Relaxed structures from a DFT study of interstitial Rh in GaN (P63mc)

They can include metastable forms and reference structures, such as a clean host or a free molecule. Learned potentials proposed many of the starting structures, and made any amorphous part.

A periodic cell (Ga150N150Rh, charge +1, net moment 2 μB), relaxed in DD-r2SCAN (18.4% exact exchange):
301
Lattice="15.8551 0 0 -7.9275 13.7309 0 0 0 15.4707" pbc="T T T"
Ga -0.003 1.83 0.003
Ga 3.17 1.833 0.002
Ga 6.342 1.83 0.003
Ga 9.512 1.827 0.002
Ga 12.683 1.827 0.002
Ga -1.582 4.569 0.012
Ga 1.586 4.576 0.002
Ga 4.753 4.576 0.002
Ga 7.922 4.569 0.012
Ga 11.097 4.562 0.02
Ga -3.162 7.317 0.013
Ga 0.008 7.324 0.012
Ga 3.17 7.325 0.003
Ga 6.331 7.324 0.012
Ga 9.501 7.317 0.013
Ga -4.758 10.082 0.013
Ga -1.573 10.077 0.02
Ga 1.588 10.072 0.002
Ga 4.752 10.072 0.002
Ga 7.913 10.077 0.02
Ga -6.348 12.824 0.012
Ga -3.168 12.824 0.012
Ga 0.002 12.818 0.002
Ga 3.17 12.816 0.001
Ga 6.337 12.818 0.002
N -0.003 1.83 1.944
N 3.17 1.832 1.944
N 6.342 1.83 1.944
N 9.512 1.829 1.945
N 12.682 1.829 1.945
N 1.585 4.577 1.944
N 4.754 4.577 1.944
N 3.17 7.325 1.944
N 1.586 10.071 1.945
N 4.754 10.071 1.945
N 0.001 12.816 1.945
N 3.17 12.816 1.944
N 6.339 12.816 1.945
N -1.587 4.575 1.952
N 7.926 4.575 1.952
N 11.097 4.574 1.956
N -3.171 7.322 1.955
N 0.001 7.324 1.952
N 6.338 7.324 1.952
N 9.51 7.322 1.955
N -4.758 10.072 1.955
N -1.584 10.071 1.956
N 7.923 10.071 1.956
N -6.345 12.817 1.952
N -3.17 12.817 1.952
Ga 1.584 0.92 2.577
Ga 4.755 0.92 2.577
Ga 7.927 0.915 2.578
Ga 11.097 0.914 2.579
Ga 14.267 0.915 2.578
Ga 0.002 3.66 2.577
Ga 3.17 3.662 2.577
Ga 6.337 3.66 2.577
Ga 9.511 3.656 2.581
Ga 12.684 3.656 2.581
Ga -1.583 6.406 2.582
Ga 1.588 6.406 2.577
Ga 4.752 6.406 2.577
Ga 7.923 6.406 2.582
Ga 11.097 6.406 2.583
Ga -3.171 9.155 2.583
Ga 0.004 9.156 2.581
Ga 3.17 9.155 2.578
Ga 6.335 9.156 2.581
Ga 9.51 9.155 2.583
Ga -4.758 11.904 2.582
Ga -1.583 11.904 2.581
Ga 1.586 11.901 2.579
Ga 4.754 11.901 2.579
Ga 7.922 11.904 2.581
N 1.584 0.92 4.519
N 4.755 0.92 4.519
N 7.927 0.915 4.522
N 11.097 0.914 4.523
N 14.267 0.915 4.522
N 0.002 3.66 4.519
N 3.17 3.662 4.52
N 6.337 3.66 4.519
N 9.512 3.657 4.523
N 12.682 3.657 4.523
N -1.584 6.406 4.528
N 1.588 6.406 4.519
N 4.751 6.406 4.519
N 7.923 6.406 4.528
N 11.097 6.407 4.531
N -3.171 9.155 4.531
N 0.002 9.157 4.523
N 3.17 9.155 4.522
N 6.337 9.157 4.522
N 9.511 9.155 4.531
N -4.758 11.904 4.528
N -1.583 11.902 4.523
N 1.585 11.901 4.523
N 4.754 11.901 4.523
N 7.922 11.902 4.522
Ga -1.585 4.567 5.143
Ga 7.924 4.567 5.143
Ga 0.008 7.326 5.143
Ga 6.331 7.326 5.143
Ga -6.351 12.823 5.143
Ga -3.165 12.823 5.143
Ga -0.003 1.83 5.151
Ga 3.17 1.833 5.152
Ga 6.342 1.83 5.151
Ga 9.512 1.827 5.156
Ga 12.682 1.827 5.156
Ga 1.586 4.576 5.152
Ga 4.754 4.576 5.152
Ga 11.097 4.57 5.152
Ga -3.169 7.321 5.152
Ga 3.17 7.325 5.151
Ga 9.508 7.321 5.152
Ga -4.758 10.073 5.152
Ga -1.581 10.073 5.152
Ga 1.587 10.072 5.156
Ga 4.752 10.072 5.156
Ga 7.92 10.073 5.151
Ga 0.002 12.817 5.156
Ga 3.17 12.816 5.156
Ga 6.337 12.817 5.156
N -0.004 1.829 7.095
N 3.17 1.832 7.097
N 6.343 1.829 7.095
N 9.513 1.828 7.101
N 12.682 1.828 7.101
N -1.584 4.56 7.086
N 1.585 4.577 7.097
N 4.754 4.577 7.097
N 7.923 4.56 7.086
N 11.097 4.569 7.098
N -3.162 7.317 7.11
N 0.015 7.329 7.086
N 3.17 7.327 7.095
N 6.324 7.329 7.086
N 9.502 7.317 7.11
N -4.758 10.081 7.11
N -1.58 10.074 7.098
N 1.586 10.072 7.101
N 4.753 10.072 7.101
N 7.919 10.074 7.098
N -6.356 12.827 7.086
N -3.159 12.827 7.086
N 0.002 12.816 7.101
N 3.17 12.816 7.101
N 6.338 12.816 7.101
Ga 1.581 0.925 7.727
Ga 4.758 0.925 7.727
Ga 7.927 0.915 7.732
Ga 11.097 0.913 7.733
Ga 14.268 0.915 7.732
Ga 0.005 3.655 7.727
Ga 3.17 3.662 7.73
Ga 6.334 3.655 7.727
Ga 9.51 3.655 7.73
Ga 12.685 3.655 7.73
Ga -1.551 6.387 7.675
Ga 1.593 6.406 7.727
Ga 4.746 6.406 7.727
Ga 7.89 6.387 7.675
Ga 11.097 6.396 7.71
Ga -3.162 9.16 7.71
Ga 0.005 9.156 7.73
Ga 3.17 9.155 7.732
Ga 6.334 9.156 7.73
Ga 9.502 9.16 7.71
Ga -4.758 11.942 7.675
Ga -1.582 11.905 7.73
Ga 1.586 11.901 7.733
Ga 4.753 11.901 7.733
Ga 7.922 11.905 7.73
N -1.47 6.34 9.625
N 7.809 6.34 9.625
N -4.758 12.035 9.625
N 1.58 0.937 9.671
N 4.759 0.937 9.671
N 7.926 0.916 9.678
N 11.097 0.914 9.679
N 14.269 0.916 9.678
N 0.015 3.648 9.671
N 6.324 3.648 9.671
N 3.17 3.662 9.675
N 9.504 3.656 9.68
N 12.69 3.656 9.68
N 1.605 6.401 9.671
N 4.735 6.401 9.671
N 11.097 6.369 9.664
N -3.138 9.174 9.665
N 0.008 9.151 9.68
N 3.17 9.154 9.678
N 6.332 9.151 9.68
N 9.477 9.174 9.664
N -1.585 11.91 9.68
N 1.585 11.901 9.679
N 4.754 11.901 9.679
N 7.925 11.91 9.68
Ga -2.981 7.213 10.193
Ga 9.32 7.213 10.192
Ga -4.758 10.291 10.193
Ga -0.003 1.83 10.313
Ga 3.17 1.839 10.311
Ga 6.342 1.83 10.313
Ga 9.512 1.822 10.313
Ga 12.683 1.822 10.313
Ga -1.561 4.527 10.317
Ga 7.9 4.527 10.317
Ga 11.097 4.547 10.321
Ga 1.591 4.573 10.311
Ga 4.748 4.573 10.311
Ga 0.055 7.325 10.317
Ga 3.17 7.325 10.313
Ga 6.284 7.325 10.317
Ga -1.561 10.084 10.321
Ga 1.592 10.074 10.313
Ga 4.747 10.074 10.313
Ga 7.9 10.085 10.321
Ga 0.007 12.82 10.313
Ga 3.17 12.816 10.314
Ga 6.333 12.82 10.313
Ga -6.373 12.863 10.317
Ga -3.142 12.863 10.317
Rh 11.097 8.239 11.191
N -0.003 1.83 12.257
N 3.17 1.833 12.257
N 6.343 1.83 12.257
N 9.511 1.826 12.257
N 12.683 1.826 12.257
N -1.576 4.562 12.257
N 1.586 4.576 12.257
N 4.753 4.576 12.257
N 7.916 4.562 12.257
N 11.097 4.551 12.264
N -3.1 7.282 12.311
N 0.017 7.322 12.257
N 3.17 7.326 12.257
N 6.322 7.322 12.257
N 9.44 7.282 12.312
N -1.564 10.083 12.264
N 1.589 10.072 12.257
N 4.751 10.072 12.257
N 7.903 10.083 12.264
N -4.758 10.153 12.311
N -6.351 12.833 12.257
N -3.165 12.833 12.257
N 0.003 12.818 12.257
N 3.17 12.816 12.257
N 6.337 12.818 12.257
Ga 1.581 0.929 12.898
Ga 4.758 0.929 12.898
Ga 7.927 0.915 12.894
Ga 11.097 0.913 12.894
Ga 14.267 0.915 12.894
Ga 9.502 3.648 12.9
Ga 12.693 3.648 12.9
Ga 0.009 3.653 12.898
Ga 3.17 3.662 12.893
Ga 6.33 3.653 12.898
Ga -1.533 6.377 12.92
Ga 1.597 6.403 12.898
Ga 4.742 6.404 12.898
Ga 7.872 6.377 12.92
Ga 0.016 9.153 12.9
Ga 3.17 9.155 12.894
Ga 6.323 9.153 12.9
Ga -1.58 11.916 12.9
Ga 1.587 11.902 12.894
Ga 4.753 11.902 12.894
Ga 7.919 11.916 12.899
Ga -4.758 11.962 12.92
Ga 11.097 6.335 12.958
Ga -3.109 9.191 12.957
Ga 9.448 9.191 12.958
N 1.584 0.919 14.839
N 4.756 0.919 14.839
N 7.926 0.916 14.837
N 11.097 0.915 14.837
N 14.268 0.916 14.837
N 0.001 3.66 14.839
N 3.17 3.662 14.835
N 6.338 3.66 14.839
N 9.51 3.661 14.842
N 12.685 3.661 14.842
N 1.587 6.407 14.839
N 4.752 6.407 14.839
N 0 9.153 14.842
N 3.17 9.154 14.837
N 6.339 9.153 14.842
N -1.587 11.902 14.842
N 1.584 11.9 14.837
N 4.755 11.9 14.837
N 7.927 11.902 14.842
N -1.574 6.4 14.856
N 7.913 6.4 14.856
N 11.097 6.401 14.872
N -3.167 9.157 14.872
N 9.506 9.157 14.872
N -4.758 11.916 14.856

A periodic cell (Ga150N150Rh, net moment 1 μB), relaxed in DD-r2SCAN (18.4% exact exchange):
301
Lattice="15.8551 0 0 -7.9275 13.7309 0 0 0 15.4707" pbc="T T T"
Ga 12.685 1.83 -0.001
Ga -1.585 4.576 0
Ga 1.586 4.575 -0.001
Ga -3.171 7.321 -0.001
Ga -0.002 7.32 0.001
Ga -0.001 12.815 0.001
N 0.006 1.836 1.941
N 3.176 1.833 1.94
N 6.344 1.828 1.941
N 9.515 1.824 1.939
N 12.684 1.831 1.944
N -1.584 4.576 1.943
N 1.588 4.577 1.943
N 4.756 4.567 1.939
N 7.936 4.56 1.934
N 11.1 4.574 1.941
N 6.344 7.24 1.855
N -3.169 7.321 1.943
N -0.001 7.32 1.945
N 3.17 7.321 1.943
N 9.513 7.32 1.941
N 4.736 10.046 1.875
N -4.745 10.07 1.937
N -1.586 10.072 1.94
N 1.579 10.068 1.943
N 7.977 10.082 1.861
N -6.324 12.827 1.926
N -3.167 12.818 1.942
N -0.001 12.815 1.945
N 3.16 12.816 1.926
N 6.349 12.838 1.909
Ga 6.393 9.072 2.403
Ga 4.76 11.903 2.533
Ga 7.939 11.912 2.54
Ga 1.591 0.92 2.573
Ga 4.758 0.917 2.573
Ga 7.929 0.915 2.574
Ga 11.1 0.911 2.573
Ga 14.274 0.92 2.571
Ga 0.003 3.664 2.575
Ga 3.173 3.661 2.574
Ga 6.347 3.659 2.572
Ga 9.518 3.653 2.573
Ga 12.685 3.661 2.575
Ga -1.586 6.405 2.577
Ga 1.586 6.407 2.576
Ga 4.759 6.401 2.563
Ga 7.932 6.391 2.579
Ga 11.099 6.405 2.573
Ga -3.167 9.153 2.571
Ga -0.006 9.152 2.57
Ga 3.174 9.157 2.567
Ga 9.517 9.156 2.569
Ga -4.753 11.9 2.571
Ga -1.586 11.9 2.575
Ga 1.585 11.899 2.573
N 6.809 8.784 4.28
Rh 6.202 10.609 4.292
N 4.76 0.921 4.519
N 7.924 0.919 4.522
N 11.084 0.945 4.52
N 1.608 0.952 4.52
N 14.282 0.971 4.521
N 9.533 3.639 4.517
N 0.006 3.675 4.52
N 3.176 3.672 4.519
N 6.343 3.653 4.52
N 12.689 3.667 4.52
N 7.989 6.304 4.521
N -1.583 6.402 4.522
N 1.578 6.401 4.522
N 4.756 6.407 4.516
N 11.119 6.394 4.518
N -3.142 9.145 4.516
N -0.046 9.142 4.515
N 3.022 9.124 4.524
N 9.647 9.131 4.518
N -4.736 11.908 4.522
N -1.588 11.902 4.522
N 1.561 11.904 4.527
N 8.001 12.002 4.502
N 4.691 12.087 4.505
Ga 9.53 7.293 5.144
Ga 6.34 1.83 5.155
Ga 9.507 1.834 5.159
Ga 12.677 1.846 5.154
Ga 0.019 1.856 5.155
Ga 3.187 1.85 5.156
Ga 7.951 4.523 5.161
Ga -1.583 4.577 5.154
Ga 1.588 4.577 5.154
Ga 4.761 4.575 5.151
Ga 11.104 4.571 5.151
Ga 6.399 7.215 5.157
Ga -3.164 7.318 5.153
Ga -0.006 7.317 5.156
Ga 3.158 7.3 5.164
Ga -4.683 10.079 5.163
Ga -1.596 10.074 5.159
Ga 1.479 10.077 5.167
Ga -3.162 12.827 5.156
Ga -0.018 12.827 5.158
Ga -6.293 12.865 5.161
Ga 3.11 12.875 5.174
Ga 6.354 12.926 5.22
Ga 8.175 10.031 5.274
Ga 4.36 10.109 5.377
N 0.004 1.836 7.103
N 3.177 1.838 7.101
N 6.341 1.833 7.1
N 9.507 1.833 7.105
N 12.681 1.832 7.103
N -1.585 4.576 7.101
N 1.586 4.575 7.1
N 4.758 4.582 7.098
N 7.929 4.569 7.107
N 11.099 4.573 7.099
N -3.17 7.324 7.1
N -0.004 7.323 7.102
N 3.161 7.322 7.111
N 6.341 7.322 7.097
N 9.518 7.321 7.098
N -4.743 10.074 7.11
N -1.592 10.075 7.104
N 1.558 10.072 7.114
N -6.331 12.827 7.106
N -3.169 12.822 7.102
N -0.008 12.82 7.104
N 3.151 12.828 7.118
N 6.341 12.832 7.14
N 4.667 10.073 7.235
N 7.97 10.064 7.167
Ga 1.592 0.927 7.739
Ga 4.758 0.92 7.737
Ga 7.923 0.92 7.738
Ga 11.092 0.929 7.746
Ga 0.001 3.665 7.737
Ga 3.173 3.666 7.735
Ga 6.341 3.662 7.734
Ga 9.515 3.662 7.74
Ga 12.684 3.664 7.735
Ga -1.588 6.405 7.736
Ga 1.575 6.399 7.738
Ga 4.754 6.41 7.736
Ga 7.933 6.405 7.732
Ga 11.103 6.402 7.731
Ga -3.166 9.151 7.743
Ga -0.023 9.15 7.747
Ga 6.333 9.16 7.709
Ga -4.75 11.905 7.741
Ga -1.59 11.904 7.74
Ga 1.57 11.905 7.75
Ga 7.94 11.915 7.746
Ga 14.272 0.94 7.756
Ga 3.098 9.124 7.817
Ga 9.552 9.134 7.775
Ga 4.74 11.935 7.772
N 1.587 0.921 9.681
N 4.757 0.917 9.68
N 7.926 0.917 9.682
N 11.096 0.921 9.686
N 14.27 0.926 9.691
N -0.001 3.664 9.68
N 3.17 3.664 9.678
N 6.34 3.661 9.677
N 9.515 3.662 9.682
N 12.684 3.663 9.679
N -1.587 6.406 9.68
N 1.578 6.404 9.68
N 4.752 6.409 9.679
N 7.928 6.407 9.675
N 11.102 6.404 9.675
N 3.144 9.144 9.731
N 9.525 9.148 9.702
N -3.169 9.151 9.684
N -0.01 9.151 9.687
N 6.337 9.158 9.663
N -4.754 11.901 9.682
N -1.588 11.9 9.683
N 1.579 11.9 9.69
N 4.752 11.913 9.702
N 7.93 11.907 9.685
Ga 0.004 1.836 10.318
Ga 3.173 1.834 10.314
Ga 6.341 1.832 10.315
Ga 9.509 1.834 10.318
Ga 12.681 1.836 10.32
Ga -1.586 4.577 10.315
Ga 1.584 4.575 10.316
Ga 4.757 4.576 10.31
Ga 7.926 4.575 10.308
Ga 11.1 4.576 10.315
Ga -3.172 7.321 10.316
Ga -0.005 7.32 10.32
Ga 3.162 7.307 10.328
Ga 6.341 7.326 10.302
Ga 9.518 7.313 10.314
Ga -4.748 10.073 10.321
Ga -1.591 10.071 10.321
Ga 1.564 10.074 10.336
Ga 4.751 10.069 10.308
Ga 7.927 10.069 10.302
Ga -6.337 12.821 10.313
Ga -3.171 12.819 10.316
Ga -0.006 12.82 10.319
Ga 3.161 12.823 10.325
Ga 6.344 12.824 10.318
N 4.756 4.571 12.25
N 7.928 4.571 12.249
N 6.342 7.318 12.245
N 9.518 7.316 12.25
N 7.93 10.069 12.245
N 0.002 1.834 12.258
N 3.173 1.832 12.256
N 6.342 1.83 12.257
N 9.511 1.83 12.259
N 12.682 1.833 12.259
N -1.586 4.576 12.259
N 1.585 4.576 12.258
N 11.1 4.576 12.257
N -3.171 7.322 12.259
N -0.002 7.322 12.262
N 3.164 7.315 12.26
N -4.75 10.072 12.257
N -1.587 10.07 12.262
N 1.574 10.072 12.269
N 4.753 10.068 12.251
N -6.336 12.82 12.252
N -3.169 12.818 12.258
N -0.004 12.817 12.26
N 3.164 12.818 12.262
N 6.342 12.821 12.254
Ga 1.588 0.918 12.89
Ga 4.757 0.917 12.892
Ga 7.926 0.916 12.893
Ga 11.097 0.918 12.893
Ga 14.27 0.921 12.888
Ga 0 3.662 12.894
Ga 3.171 3.661 12.891
Ga 6.342 3.661 12.888
Ga 9.514 3.661 12.89
Ga 12.684 3.662 12.894
Ga -1.587 6.406 12.894
Ga 1.581 6.404 12.898
Ga 4.752 6.401 12.876
Ga 7.933 6.401 12.873
Ga 11.1 6.405 12.894
Ga 3.163 9.149 12.878
Ga 9.52 9.149 12.873
Ga -3.17 9.152 12.895
Ga -0.006 9.151 12.9
Ga 6.343 9.152 12.873
Ga -4.754 11.901 12.89
Ga -1.587 11.901 12.895
Ga 1.58 11.902 12.897
Ga 4.755 11.903 12.879
Ga 7.931 11.905 12.873
N 1.588 0.92 14.831
N 4.758 0.915 14.835
N 7.928 0.914 14.836
N 11.1 0.917 14.833
N 14.271 0.925 14.827
N 0.001 3.663 14.836
N 3.17 3.66 14.833
N 6.343 3.66 14.831
N 9.517 3.657 14.832
N 12.685 3.661 14.837
N -1.586 6.406 14.837
N 1.582 6.405 14.839
N 4.743 6.396 14.811
N 7.943 6.394 14.809
N 11.101 6.405 14.836
N 3.157 9.145 14.814
N 6.348 9.145 14.814
N 9.53 9.144 14.808
N -3.168 9.151 14.836
N -0.003 9.151 14.841
N -4.752 11.899 14.831
N -1.585 11.9 14.837
N 1.581 11.898 14.836
N 4.756 11.905 14.817
N 7.934 11.912 14.808
Ga 6.344 7.291 15.408
Ga 4.746 10.064 15.422
Ga 7.95 10.076 15.414
Ga 6.346 12.821 15.444
Ga 0.002 1.832 15.468
Ga 3.173 1.831 15.468
Ga 6.343 1.83 15.468
Ga 9.514 1.828 15.468
Ga 4.756 4.573 15.466
Ga 7.932 4.571 15.465
Ga 11.099 4.575 15.469
Ga 3.171 7.322 15.464
Ga 9.513 7.321 15.464
Ga -4.754 10.068 15.465
Ga -1.587 10.07 15.469
Ga 1.584 10.067 15.468
Ga -6.336 12.82 15.457
Ga -3.17 12.816 15.469
Ga 3.168 12.815 15.458

A periodic cell (Ga150N150Rh, charge -1), relaxed in DD-r2SCAN (18.4% exact exchange):
301
Lattice="15.8551 0 0 -7.9275 13.7309 0 0 0 15.4707" pbc="T T T"
Ga 9.542 1.846 0
Ga 12.685 1.84 -0.001
Ga 3.239 1.964 0.044
Ga -1.602 4.602 0.005
Ga 4.798 4.616 0.003
Ga 7.954 4.595 0
Ga 11.103 4.58 0
Ga -3.158 7.297 0.005
Ga 6.337 7.305 0.002
Ga 9.521 7.32 -0.001
Ga 7.87 9.974 0.015
Ga 4.736 10.058 0
Ga -3.022 12.809 0.044
Ga 0.055 12.833 0.003
Ga 3.152 12.821 0.002
Ga 6.23 12.814 0.015
Ga -6.738 12.588 0.243
N 6.363 1.843 1.947
N 9.523 1.838 1.948
N 12.682 1.832 1.948
N 1.584 4.575 1.94
N 7.938 4.582 1.948
N 11.101 4.579 1.947
N -0.004 7.321 1.943
N 3.168 7.319 1.946
N 6.339 7.311 1.95
N 9.513 7.321 1.948
N -1.588 10.07 1.94
N 1.58 10.07 1.946
N 4.744 10.063 1.95
N 3.158 12.819 1.95
N -0.015 1.83 1.95
N 3.182 1.854 1.982
N -1.592 4.581 1.953
N 4.768 4.583 1.953
N -3.171 7.316 1.953
N 7.902 10.043 1.965
N -4.765 10.057 1.95
N -3.146 12.814 1.982
N 0.01 12.823 1.953
N 6.306 12.807 1.965
N -6.451 12.753 2.11
Ga 1.581 0.917 2.561
Ga 4.77 0.924 2.571
Ga 7.938 0.921 2.581
Ga 11.099 0.918 2.583
Ga 14.263 0.913 2.586
Ga -0.002 3.663 2.574
Ga 3.174 3.681 2.592
Ga 6.351 3.668 2.581
Ga 9.519 3.665 2.582
Ga 12.684 3.663 2.581
Ga -1.586 6.408 2.584
Ga 1.58 6.404 2.572
Ga 4.752 6.406 2.585
Ga 7.93 6.408 2.583
Ga 11.099 6.407 2.581
Ga 3.158 9.147 2.58
Ga 6.317 9.131 2.592
Ga 9.507 9.15 2.586
Ga -3.171 9.152 2.574
Ga -0.006 9.151 2.572
Ga -4.758 11.896 2.561
Ga -1.568 11.893 2.592
Ga 1.581 11.898 2.585
Ga 4.724 11.891 2.592
Ga 7.828 11.843 2.686
N 1.582 0.916 4.515
N 4.763 0.919 4.52
N 7.933 0.917 4.525
N 11.098 0.914 4.527
N 14.262 0.91 4.53
N -0.003 3.662 4.521
N 3.17 3.671 4.532
N 6.346 3.666 4.525
N 9.515 3.663 4.526
N 12.682 3.661 4.525
N -1.586 6.408 4.527
N 1.581 6.408 4.519
N 4.751 6.408 4.528
N 7.925 6.408 4.527
N 11.097 6.407 4.525
N 3.163 9.15 4.526
N 6.327 9.143 4.534
N -3.173 9.152 4.521
N -0.002 9.151 4.519
N 9.504 9.151 4.53
N -4.758 11.897 4.515
N -1.578 11.895 4.532
N 1.583 11.896 4.528
N 4.739 11.893 4.534
N 7.886 11.877 4.595
Ga 3.17 1.831 5.141
Ga -6.351 12.811 5.14
Ga -3.172 12.815 5.141
Ga -0.002 1.829 5.15
Ga 6.346 1.833 5.151
Ga 9.514 1.833 5.16
Ga 12.681 1.832 5.16
Ga -1.587 4.576 5.156
Ga 1.581 4.579 5.155
Ga 4.758 4.578 5.159
Ga 7.93 4.578 5.16
Ga 11.099 4.578 5.161
Ga -3.172 7.323 5.156
Ga -0.001 7.323 5.157
Ga 3.164 7.32 5.159
Ga 6.336 7.315 5.165
Ga 9.513 7.32 5.16
Ga 7.914 10.042 5.184
Ga -4.759 10.069 5.15
Ga -1.586 10.064 5.155
Ga 1.579 10.066 5.159
Ga 4.745 10.063 5.168
Ga 0.001 12.817 5.159
Ga 3.161 12.815 5.165
Ga 6.311 12.817 5.184
N -0.006 1.831 7.092
N 3.171 1.834 7.084
N 6.35 1.836 7.091
N 9.516 1.833 7.101
N 12.68 1.833 7.101
N -1.588 4.578 7.098
N 1.582 4.58 7.094
N 4.759 4.579 7.098
N 7.931 4.579 7.101
N 11.099 4.578 7.103
N -3.172 7.321 7.098
N -0.001 7.323 7.101
N 3.167 7.321 7.103
N 6.339 7.32 7.107
N 9.513 7.319 7.101
N -4.76 10.064 7.092
N -1.585 10.065 7.094
N 1.582 10.068 7.103
N 4.75 10.066 7.11
N 7.919 10.055 7.114
N -6.349 12.812 7.086
N -3.169 12.814 7.084
N 0.003 12.818 7.098
N 3.166 12.816 7.107
N 6.325 12.816 7.114
Ga 1.585 0.915 7.715
Ga 4.76 0.918 7.709
Ga 7.929 0.917 7.732
Ga 11.098 0.916 7.739
Ga 14.265 0.917 7.734
Ga -0.001 3.663 7.728
Ga 3.17 3.664 7.721
Ga 6.344 3.663 7.732
Ga 9.514 3.663 7.737
Ga 12.684 3.662 7.737
Ga -1.587 6.407 7.735
Ga 1.582 6.406 7.739
Ga 4.753 6.405 7.739
Ga 7.928 6.407 7.739
Ga 11.099 6.408 7.737
Ga 6.334 9.148 7.748
Ga 9.511 9.15 7.734
Ga -3.171 9.153 7.728
Ga -0.004 9.152 7.739
Ga 3.164 9.151 7.741
Ga -4.757 11.9 7.715
Ga -1.584 11.898 7.721
Ga 1.581 11.899 7.739
Ga 4.747 11.897 7.748
Ga 7.918 11.895 7.721
N 4.77 0.924 9.64
N 1.586 0.921 9.65
N 7.935 0.916 9.67
N 11.1 0.916 9.68
N 14.262 0.911 9.67
N 0 3.668 9.665
N 3.172 3.675 9.656
N 6.346 3.668 9.67
N 9.516 3.664 9.679
N 12.685 3.661 9.679
N -1.586 6.408 9.676
N 1.583 6.407 9.681
N 4.755 6.41 9.679
N 7.929 6.409 9.68
N 11.099 6.409 9.679
N 9.505 9.15 9.67
N -3.166 9.151 9.665
N -0.002 9.153 9.681
N 3.166 9.151 9.683
N 6.335 9.151 9.687
N -4.752 11.898 9.65
N -1.573 11.895 9.656
N 1.586 11.898 9.679
N 4.75 11.896 9.687
N 7.91 11.89 9.653
Ga -0.005 1.832 10.29
Ga 3.184 1.838 10.274
Ga 6.348 1.835 10.301
Ga 9.515 1.832 10.314
Ga 12.687 1.831 10.317
Ga -1.582 4.577 10.314
Ga 1.587 4.572 10.315
Ga 4.757 4.576 10.311
Ga 7.93 4.579 10.314
Ga 11.102 4.579 10.315
Ga -3.17 7.327 10.314
Ga -0.002 7.322 10.316
Ga 3.168 7.32 10.317
Ga 6.341 7.32 10.316
Ga 9.514 7.326 10.317
Ga -4.758 10.065 10.289
Ga -1.59 10.074 10.315
Ga 1.581 10.069 10.317
Ga 4.751 10.066 10.32
Ga 7.925 10.071 10.313
Ga -6.352 12.81 10.272
Ga -3.159 12.823 10.274
Ga -0.001 12.817 10.311
Ga 3.167 12.817 10.316
Ga 6.342 12.813 10.313
N -0.028 1.841 12.211
N 6.37 1.848 12.233
N 3.208 1.862 12.188
N -4.762 10.04 12.211
N -6.378 12.795 12.182
N -3.126 12.832 12.188
N 9.524 1.837 12.255
N 12.685 1.832 12.259
N -1.584 4.58 12.253
N 1.587 4.573 12.258
N 4.767 4.584 12.25
N 7.938 4.584 12.255
N 11.104 4.581 12.257
N -3.168 7.323 12.253
N 0 7.324 12.258
N 3.169 7.321 12.259
N 6.343 7.32 12.256
N 9.514 7.323 12.259
N -1.588 10.073 12.258
N 1.583 10.069 12.259
N 4.749 10.065 12.263
N 7.918 10.062 12.258
N 0.011 12.822 12.25
N 3.168 12.819 12.256
N 6.33 12.811 12.258
Ga 1.597 0.953 12.833
Ga -4.719 11.892 12.833
Ga 4.771 0.924 12.866
Ga 7.935 0.921 12.887
Ga 11.103 0.918 12.891
Ga 14.278 0.914 12.886
Ga 0.002 3.652 12.899
Ga 3.18 3.655 12.895
Ga 6.35 3.666 12.887
Ga 9.52 3.666 12.888
Ga 12.691 3.664 12.89
Ga -1.587 6.407 12.89
Ga 1.583 6.402 12.893
Ga 4.757 6.406 12.89
Ga 7.931 6.411 12.891
Ga 11.104 6.413 12.89
Ga 3.163 9.15 12.895
Ga 6.336 9.148 12.889
Ga -3.179 9.161 12.899
Ga -0.007 9.155 12.893
Ga 9.515 9.162 12.886
Ga -1.587 11.912 12.895
Ga 1.584 11.902 12.89
Ga 4.748 11.898 12.889
Ga 7.929 11.902 12.891
N 1.567 1.438 14.688
N -4.313 11.624 14.688
Rh -5.112 13.526 14.67
N 7.983 0.929 14.834
N 11.111 0.918 14.838
N 14.257 0.907 14.841
N 4.9 0.998 14.8
N -0.046 3.732 14.838
N 6.382 3.703 14.834
N 9.527 3.67 14.835
N 12.681 3.666 14.837
N 3.231 3.764 14.835
N -1.583 6.41 14.833
N 1.583 6.415 14.836
N 4.761 6.428 14.833
N 7.935 6.418 14.838
N 11.1 6.403 14.837
N -3.133 9.08 14.838
N 0.005 9.149 14.836
N 3.158 9.147 14.839
N 6.298 9.11 14.834
N 9.5 9.148 14.841
N 7.698 11.768 14.84
N -1.467 11.901 14.835
N 1.605 11.894 14.833
N 4.696 11.884 14.834
Ga -0.032 1.895 15.467
Ga 6.418 1.875 15.466
Ga 1.586 4.575 15.453
Ga -0.001 7.323 15.464
Ga 3.167 7.319 15.467
Ga -4.717 10.01 15.467
Ga -1.588 10.071 15.453
Ga 1.579 10.068 15.467
